Relaxed structures: ScIr2Ga4

Films of ScIr2Ga4 with (0001) faces were cut to different thicknesses. Each has the bulk's composition, and bare surfaces. Indices refer to the conventional cell of the ordered crystal (R-3m). The in-plane lattice was held at the bulk's, and all atoms relaxed.

ScIr2Ga4 (R-3m), relaxed in r2SCAN+D3(BJ)+SOC (our DFT code):
{"group": "R-3m", "cell": {"a": 4.299, "c": 20.724}, "sites": [["Ga", "6c", 0, 0, 0.134], ["Ga", "6c", 0, 0, 0.3935], ["Ir", "6c", 0, 0, 0.255], ["Sc", "3a", 0, 0, 0]]}

The (0001) surface of ScIr2Ga4 (R-3m), 6.9 Å film, relaxed in r2SCAN (our DFT code):
7
Lattice="4.3188 0 0 -2.1594 3.7402 0 0 0 18.5541" pbc="T T F"
Ga 2.159 1.247 6.52
Ir 0 0 7.602
Ga 0 2.493 7.927
Sc 2.159 1.247 9.277
Ga 0 0 10.627
Ir 0 2.493 10.952
Ga 2.159 1.247 12.034

The (0001) surface of ScIr2Ga4 (R-3m), 6.9 Å film, relaxed in PBEsol (VASP):
7
Lattice="4.3083 0 0 -2.1542 3.7311 0 0 0 18.5541" pbc="T T F"
Ga 2.154 1.244 6.54
Ir 0 0 7.636
Ga 0 2.487 7.994
Sc 2.154 1.244 9.277
Ga 0 0 10.56
Ir 0 2.487 10.918
Ga 2.154 1.244 12.015

The (0001) surface of ScIr2Ga4 (R-3m), 6.9 Å film, relaxed in r2SCAN+D3(BJ)+SOC (our DFT code):
7
Lattice="4.2993 0 0 -2.1496 3.7233 0 0 0 18.5541" pbc="T T F"
Ga 2.15 1.241 6.525
Ir 0 0 7.589
Ga 0 2.482 7.918
Sc 2.15 1.241 9.277
Ga 0 0 10.636
Ir 0 2.482 10.966
Ga 2.15 1.241 12.029

The (0001) surface of ScIr2Ga4 (R-3m), 13.8 Å film, relaxed in r2SCAN (our DFT code):
14
Lattice="4.3188 0 0 -2.1594 3.7402 0 0 0 25.4542" pbc="T T F"
Ga 2.159 1.247 6.559
Ir 0 0 7.559
Ga 0 2.493 7.95
Sc 2.159 1.247 9.295
Ga 0 0 10.519
Ir 0 2.493 10.857
Ga 2.159 1.247 12.072
Ga 0 2.493 13.383
Ir 2.159 1.247 14.597
Ga 0 0 14.935
Sc 0 2.493 16.16
Ga 2.159 1.247 17.504
Ir 0 0 17.895
Ga 0 2.493 18.895

The (0001) surface of ScIr2Ga4 (R-3m), 13.8 Å film, relaxed in PBEsol (VASP):
14
Lattice="4.3083 0 0 -2.1542 3.7311 0 0 0 25.4542" pbc="T T F"
Ga 2.154 1.244 6.591
Ir 0 0 7.599
Ga 0 2.487 8.013
Sc 2.154 1.244 9.314
Ga 0 0 10.509
Ir 0 2.487 10.854
Ga 2.154 1.244 12.074
Ga 0 2.487 13.381
Ir 2.154 1.244 14.601
Ga 0 0 14.945
Sc 0 2.487 16.14
Ga 2.154 1.244 17.441
Ir 0 0 17.856
Ga 0 2.487 18.863

The (0001) surface of ScIr2Ga4 (R-3m), 13.8 Å film, relaxed in r2SCAN+D3(BJ)+SOC (our DFT code):
14
Lattice="4.2993 0 0 -2.1496 3.7233 0 0 0 25.4542" pbc="T T F"
Ga 2.15 1.241 6.574
Ir 0 0 7.58
Ga 0 2.482 7.966
Sc 2.15 1.241 9.305
Ga 0 0 10.529
Ir 0 2.482 10.87
Ga 2.15 1.241 12.071
Ga 0 2.482 13.383
Ir 2.15 1.241 14.584
Ga 0 0 14.925
Sc 0 2.482 16.149
Ga 2.15 1.241 17.488
Ir 0 0 17.875
Ga 0 2.482 18.88

The (0001) surface of ScIr2Ga4 (R-3m), 20.7 Å film, relaxed in r2SCAN (our DFT code):
21
Lattice="4.3188 0 0 -2.1594 3.7402 0 0 0 32.3543" pbc="T T F"
Ga 2.159 1.247 6.542
Ir 0 0 7.543
Ga 0 2.493 7.92
Sc 2.159 1.247 9.273
Ga 0 0 10.502
Ir 0 2.493 10.83
Ga 2.159 1.247 12.043
Ga 0 2.493 13.375
Ir 2.159 1.247 14.54
Ga 0 0 14.939
Sc 0 2.493 16.177
Ga 2.159 1.247 17.416
Ir 0 0 17.814
Ga 0 2.493 18.979
Ga 0 0 20.311
Ir 0 2.493 21.525
Ga 2.159 1.247 21.852
Sc 0 0 23.081
Ga 0 2.493 24.434
Ir 2.159 1.247 24.811
Ga 0 0 25.812

The (0001) surface of ScIr2Ga4 (R-3m), 20.7 Å film, relaxed in PBEsol (VASP):
21
Lattice="4.3083 0 0 -2.1542 3.7311 0 0 0 32.3543" pbc="T T F"
Ga 2.154 1.244 6.593
Ir 0 0 7.601
Ga 0 2.487 8.005
Sc 2.154 1.244 9.312
Ga 0 0 10.511
Ir 0 2.487 10.847
Ga 2.154 1.244 12.065
Ga 0 2.487 13.394
Ir 2.154 1.244 14.561
Ga 0 0 14.963
Sc 0 2.487 16.177
Ga 2.154 1.244 17.391
Ir 0 0 17.793
Ga 0 2.487 18.961
Ga 0 0 20.289
Ir 0 2.487 21.507
Ga 2.154 1.244 21.843
Sc 0 0 23.042
Ga 0 2.487 24.349
Ir 2.154 1.244 24.754
Ga 0 0 25.762

The (0001) surface of ScIr2Ga4 (R-3m), 20.7 Å film, relaxed in r2SCAN+D3(BJ)+SOC (our DFT code):
21
Lattice="4.2993 0 0 -2.1496 3.7233 0 0 0 32.3543" pbc="T T F"
Ga 2.15 1.241 6.57
Ir 0 0 7.581
Ga 0 2.482 7.955
Sc 2.15 1.241 9.298
Ga 0 0 10.528
Ir 0 2.482 10.861
Ga 2.15 1.241 12.058
Ga 0 2.482 13.392
Ir 2.15 1.241 14.548
Ga 0 0 14.942
Sc 0 2.482 16.177
Ga 2.15 1.241 17.412
Ir 0 0 17.807
Ga 0 2.482 18.963
Ga 0 0 20.296
Ir 0 2.482 21.493
Ga 2.15 1.241 21.826
Sc 0 0 23.056
Ga 0 2.482 24.399
Ir 2.15 1.241 24.773
Ga 0 0 25.784
